Relaxed structures: monolayer ZrNCl on ZrTe2

The learned potential PET-MAD placed the sheet on the contact. DFT then relaxed the sheet and the contact's outer planes.

The sheet on a slab of the contact (Cl32N32Te52Zr58), relaxed in r2SCAN+rVV10:
174
Lattice="14.4146 0 0 -7.2073 12.4834 0 0 0 34.2369" pbc="T T F"
Te 6.098 0.32 7.138
Te 9.979 1.28 7.138
Te -0.554 2.241 7.138
Te 3.326 3.201 7.138
Te 7.207 4.161 7.138
Te 11.088 5.121 7.138
Te 0.554 6.082 7.138
Te 4.435 7.042 7.138
Te 8.316 8.002 7.138
Te -2.218 8.962 7.138
Te 1.663 9.923 7.138
Te 5.544 10.883 7.138
Te -4.99 11.843 7.138
Zr 12.197 0.64 8.909
Zr 1.663 1.6 8.909
Zr 5.544 2.561 8.909
Zr 9.425 3.521 8.909
Zr -1.109 4.481 8.909
Zr 2.772 5.441 8.909
Zr 6.653 6.402 8.909
Zr -3.881 7.362 8.909
Zr 0 8.322 8.909
Zr 3.881 9.283 8.909
Zr 7.762 10.243 8.909
Zr -2.772 11.203 8.909
Zr 1.109 12.163 8.909
Te 0 0 10.673
Te 3.881 0.96 10.673
Te 7.762 1.92 10.673
Te 11.643 2.881 10.673
Te 1.109 3.841 10.673
Te 4.99 4.801 10.673
Te 8.87 5.762 10.673
Te -1.663 6.722 10.673
Te 2.218 7.682 10.673
Te 6.098 8.642 10.673
Te -4.435 9.603 10.673
Te -0.554 10.563 10.673
Te 3.326 11.523 10.673
Te 6.093 0.327 13.885
Te 9.982 1.289 13.886
Te -0.554 2.24 13.884
Te 3.323 3.204 13.892
Te 7.204 4.166 13.9
Te 11.089 5.115 13.89
Te 0.563 6.076 13.886
Te 4.443 7.042 13.9
Te 8.314 7.995 13.899
Te -2.218 8.954 13.883
Te 1.673 9.926 13.884
Te 5.549 10.885 13.89
Te -4.998 11.841 13.886
Zr 0.008 8.32 15.641
Zr -2.778 11.199 15.641
Zr 1.109 12.171 15.643
Zr 12.199 0.645 15.653
Zr 1.658 1.598 15.653
Zr 5.537 2.563 15.659
Zr 9.425 3.522 15.661
Zr -1.103 4.476 15.653
Zr 2.776 5.441 15.662
Zr 6.654 6.401 15.674
Zr -3.877 7.353 15.655
Zr 3.888 9.289 15.658
Zr 7.76 10.24 15.659
Te 3.868 0.95 17.415
Te 7.752 1.924 17.419
Te 11.647 2.883 17.429
Te 1.112 3.837 17.429
Te 4.985 4.8 17.44
Te 8.877 5.756 17.438
Te -1.646 6.716 17.412
Te 2.227 7.691 17.418
Te 6.101 8.647 17.438
Te -4.432 9.59 17.415
Te -0.555 10.564 17.393
Te 3.325 11.54 17.416
Te 7.203 12.482 17.428
Cl 1.28 1.132 20.946
Cl 12.081 1.117 20.944
Cl 3.071 4.244 20.944
Cl 6.686 4.241 20.942
Cl 10.279 4.249 20.944
Cl -0.543 4.252 20.946
Cl 4.862 7.362 20.943
Cl 8.477 7.383 20.945
Cl 6.675 10.492 20.944
Cl 4.894 1.124 20.965
Cl 8.488 1.108 20.963
Cl -2.345 7.386 20.968
Cl 1.248 7.365 20.965
Cl -4.126 10.508 20.968
Cl -0.532 10.486 20.986
Cl 3.061 10.471 20.963
Zr 13.882 0.086 22.75
Zr 1.27 3.206 22.75
Zr 12.081 3.207 22.75
Zr 6.675 6.328 22.748
Zr 3.074 0.089 22.761
Zr 6.68 0.085 22.77
Zr 10.28 0.083 22.759
Zr 4.878 3.206 22.754
Zr 8.481 3.207 22.754
Zr -0.536 6.328 22.761
Zr 3.069 6.324 22.754
Zr 10.277 6.332 22.755
Zr 1.267 9.445 22.77
Zr 4.87 9.445 22.754
Zr -2.335 9.452 22.772
Zr 8.475 9.453 22.755
N -0.532 2.167 23.202
N 3.075 2.169 23.208
N 6.682 2.168 23.213
N 10.282 2.165 23.207
N -2.339 5.288 23.209
N 1.267 5.284 23.208
N 4.875 5.286 23.203
N 8.477 5.29 23.204
N -4.141 8.413 23.215
N -0.537 8.406 23.224
N 3.07 8.401 23.213
N 6.673 8.408 23.204
N -5.938 11.534 23.209
N -2.332 11.533 23.224
N 1.273 11.525 23.223
N 4.874 11.525 23.207
N 3.07 0.089 24.928
N 6.679 0.088 24.935
N 10.282 0.087 24.926
N 13.88 0.087 24.92
N 1.27 3.204 24.92
N 4.877 3.207 24.922
N 8.482 3.21 24.922
N 12.082 3.208 24.92
N -0.533 6.324 24.928
N 3.071 6.322 24.922
N 6.675 6.328 24.918
N 10.277 6.331 24.923
N 1.27 9.444 24.935
N 4.871 9.446 24.922
N -2.337 9.45 24.936
N 8.471 9.452 24.923
Zr -0.532 2.166 25.374
Zr 3.072 2.169 25.377
Zr 6.68 2.17 25.38
Zr 10.283 2.168 25.377
Zr -2.336 5.286 25.378
Zr 1.269 5.283 25.377
Zr 4.875 5.286 25.374
Zr 8.477 5.29 25.374
Zr -4.141 8.411 25.382
Zr -0.534 8.405 25.388
Zr 3.072 8.403 25.38
Zr 6.673 8.408 25.374
Zr -5.941 11.532 25.378
Zr -2.335 11.533 25.388
Zr 1.274 11.528 25.387
Zr 4.875 11.528 25.377
Cl 1.266 1.128 27.18
Cl 4.873 1.131 27.185
Cl 8.483 1.131 27.184
Cl 12.083 1.128 27.18
Cl -0.532 4.243 27.18
Cl 3.073 4.245 27.18
Cl 10.28 4.248 27.18
Cl 6.677 4.25 27.18
Cl -2.337 7.364 27.186
Cl 1.272 7.361 27.185
Cl 4.875 7.365 27.18
Cl 8.473 7.368 27.18
Cl -4.143 10.491 27.185
Cl -0.531 10.489 27.19
Cl 3.076 10.488 27.185
Cl 6.672 10.49 27.18
